Relaxed crystal structures

InGa7Sb8 (F-43m), relaxed in r2SCAN+rVV10:
{"group": "F-43m", "cell": {"a": 12.317}, "sites": [["In", "4a", 0, 0, 0], ["Ga", "4b", 0.5, 0.5, 0.5], ["Ga", "24g", 0.0002, 0.25, 0.25], ["Sb", "16e", 0.375, 0.375, 0.375], ["Sb", "16e", 0.8707, 0.8707, 0.8707]]}

NbInGa6Sb8 (F-43m), relaxed in r2SCAN+rVV10:
{"group": "F-43m", "cell": {"a": 12.405}, "sites": [["In", "4a", 0, 0, 0], ["Nb", "4b", 0.5, 0.5, 0.5], ["Ga", "24g", -0.0002, 0.25, 0.25], ["Sb", "16e", 0.3724, 0.3724, 0.3724], ["Sb", "16e", 0.8709, 0.8709, 0.8709]]}

NbNi8InGa6 (Pm-3m), relaxed in r2SCAN+rVV10:
{"group": "Pm-3m", "cell": {"a": 5.865}, "sites": [["Nb", "1a", 0, 0, 0], ["In", "1b", 0.5, 0.5, 0.5], ["Ga", "3c", 0, 0.5, 0.5], ["Ga", "3d", 0.5, 0, 0], ["Ni", "8g", 0.2453, 0.2453, 0.2453]]}

TiNi12In2Ga13 (F-43m), relaxed in r2SCAN+rVV10:
{"group": "F-43m", "cell": {"a": 11.484}, "sites": [["Ti", "4a", 0, 0, 0], ["In", "4b", 0.5, 0.5, 0.5], ["Ga", "4c", 0.25, 0.25, 0.25], ["In", "4d", 0.75, 0.75, 0.75], ["Ni", "16e", 0.1258, 0.1258, 0.1258], ["Ni", "16e", 0.3693, 0.3693, 0.3693], ["Ni", "16e", 0.8797, 0.8797, 0.8797], ["Ga", "24f", 0.2543, 0, 0], ["Ga", "24g", -0.0058, 0.25, 0.25]]}

ZrNi8InGa6 (P4/mmm), relaxed in r2SCAN+rVV10:
{"group": "P4/mmm", "cell": {"a": 4.189, "c": 11.6}, "sites": [["Zr", "1a", 0, 0, 0], ["In", "1c", 0.5, 0.5, 0], ["Ni", "4i", 0, 0.5, 0.1525], ["Ga", "2g", 0, 0, 0.2619], ["Ga", "2h", 0.5, 0.5, 0.2632], ["Ni", "4i", 0, 0.5, 0.3843], ["Ga", "1b", 0, 0, 0.5], ["Ga", "1d", 0.5, 0.5, 0.5]]}

ZrNi6In2Ga4 (P6/mmm), relaxed in r2SCAN+rVV10:
{"group": "P6/mmm", "cell": {"a": 4.998, "c": 8.344}, "sites": [["Zr", "1a", 0, 0, 0], ["Ni", "6i", 0.5, 0, 0.2314], ["Ga", "2c", "1/3", "2/3", 0], ["In", "2d", "1/3", "2/3", 0.5], ["Ga", "2e", 0, 0, 0.3353]]}

Zr4InGa11 (I4/mmm), relaxed in r2SCAN:
{"group": "I4/mmm", "cell": {"a": 8.327, "c": 8.109}, "sites": [["In", "2a", 0, 0, 0], ["Zr", "8h", 0.2561, 0.2561, 0], ["Ga", "2b", 0, 0, 0.5], ["Ga", "4c", 0, 0.5, 0], ["Ga", "16n", 0, 0.2579, 0.249]]}

HfNi8InGa6 (Pm-3m), relaxed in r2SCAN+rVV10:
{"group": "Pm-3m", "cell": {"a": 5.886}, "sites": [["Hf", "1a", 0, 0, 0], ["In", "1b", 0.5, 0.5, 0.5], ["Ga", "3c", 0, 0.5, 0.5], ["Ga", "3d", 0.5, 0, 0], ["Ni", "8g", 0.2488, 0.2488, 0.2488]]}

TiNi8InGa6 (P4/mmm), relaxed in r2SCAN+rVV10:
{"group": "P4/mmm", "cell": {"a": 5.823, "c": 5.835}, "sites": [["Ti", "1a", 0, 0, 0], ["In", "1c", 0.5, 0.5, 0], ["Ga", "2f", 0, 0.5, 0], ["Ga", "1b", 0, 0, 0.5], ["Ga", "1d", 0.5, 0.5, 0.5], ["Ga", "2e", 0, 0.5, 0.5], ["Ni", "8r", 0.2428, 0.2428, 0.2601]]}

HfNi12In2Ga13 (I-4m2), relaxed in r2SCAN+rVV10:
{"group": "I-4m2", "cell": {"a": 8.072, "c": 11.831}, "sites": [["Hf", "2a", 0, 0, 0], ["Ga", "2b", 0, 0, 0.5], ["Ga", "2c", 0, 0.5, 0.25], ["Ga", "2d", 0, 0.5, 0.75], ["In", "4e", 0, 0, 0.2671], ["Ga", "4f", 0, 0.5, 0.9821], ["Ga", "8g", 0.258, 0.258, 0], ["Ga", "8h", 0.7465, 0.2465, 0.25], ["Ni", "8i", 0.2624, 0, 0.8786], ["Ni", "8i", 0.73, 0, 0.6176], ["Ni", "8i", 0.7479, 0, 0.1281]]}

NbNi4Cu4InGa6 (P-43m), relaxed in r2SCAN+rVV10:
{"group": "P-43m", "cell": {"a": 5.943}, "sites": [["Nb", "1a", 0, 0, 0], ["In", "1b", 0.5, 0.5, 0.5], ["Ga", "3c", 0, 0.5, 0.5], ["Ga", "3d", 0.5, 0, 0], ["Ni", "4e", 0.243, 0.243, 0.243], ["Cu", "4e", 0.7506, 0.7506, 0.7506]]}

HfNi6InGa6 (R-3m), relaxed in r2SCAN+rVV10:
{"group": "R-3m", "cell": {"a": 8.37, "c": 9.805}, "sites": [["Hf", "3a", 0, 0, 0], ["In", "3b", 0, 0, 0.5], ["Ga", "9e", 0.5, 0, 0], ["Ga", "9d", 0.5, 0, 0.5], ["Ni", "18h", 0.1647, 0.8353, 0.0862]]}
